Relaxed point defects in AlVFeRu (F-43m)

Each is one defect in a periodic cell, named by the atoms that it adds and removes. Nearby atoms may have rearranged, and its site needn't be the most stable one. Unless it was free, the lattice is the bulk crystal's, which may come from another functional.

One Fe vacancy (Al16Fe15Ru16V16), relaxed in r2SCAN:
63
Lattice="-5.8267 5.8267 -5.8267 5.8267 5.8267 -5.8267 5.8267 -5.8267 -5.8267" pbc="T T T"
V 2.915 2.915 -14.565
Fe 4.368 1.46 -13.108
Fe 1.46 4.368 -13.108
Ru 4.373 4.373 -13.113
V 5.824 2.915 -11.655
V 2.915 5.824 -11.655
Al 5.824 5.824 -11.651
Al 0.036 0.036 -11.618
V 2.9 0.014 -11.64
V 0.014 2.9 -11.64
Al 2.878 2.878 -11.618
Fe 4.368 -1.455 -10.193
Ru 4.386 1.457 -10.197
Fe 7.283 1.457 -10.197
Ru 10.181 1.457 -10.197
Fe -1.455 4.368 -10.193
Ru 1.457 4.386 -10.197
Fe 4.368 4.368 -10.2
Fe 1.457 7.283 -10.197
Ru 1.457 10.181 -10.197
V 0.014 0.014 -8.754
Al 2.878 0.036 -8.776
Al 0.036 2.878 -8.776
V 2.9 2.9 -8.754
V 2.915 -2.911 -8.738
V 5.824 -0.002 -8.738
Al 8.738 -0.003 -8.737
V -2.911 2.915 -8.738
Al 5.829 2.916 -8.737
V -0.002 5.824 -8.738
Al 2.916 5.829 -8.737
V 5.825 5.825 -8.738
Al -0.003 8.738 -8.737
Fe 1.46 -1.455 -7.285
Ru 4.373 -1.46 -7.281
Fe -1.455 1.46 -7.285
Ru 1.457 1.457 -7.268
Fe 4.368 1.453 -7.285
Ru 7.283 1.457 -7.283
Ru -1.46 4.373 -7.281
Fe 1.453 4.368 -7.285
Ru 4.367 4.367 -7.286
Fe 7.28 4.372 -7.282
Ru 1.457 7.283 -7.283
Fe 4.372 7.28 -7.282
Al 2.911 -2.911 -5.829
V 2.915 -0.002 -5.829
Al 5.824 0.003 -5.829
Al -2.911 2.911 -5.829
V -0.002 2.915 -5.829
Al 2.916 2.916 -5.824
V 5.825 2.916 -5.828
Al 0.003 5.824 -5.829
V 2.916 5.825 -5.828
Ru 1.457 -1.457 -4.37
Ru -1.457 1.457 -4.37
Fe 1.457 1.457 -4.37
Ru 4.37 1.457 -4.37
Ru 1.457 4.37 -4.37
Fe 4.372 4.372 -4.373
Al 2.916 -0.003 -2.916
Al -0.003 2.916 -2.916
Ru 1.457 1.457 -1.472
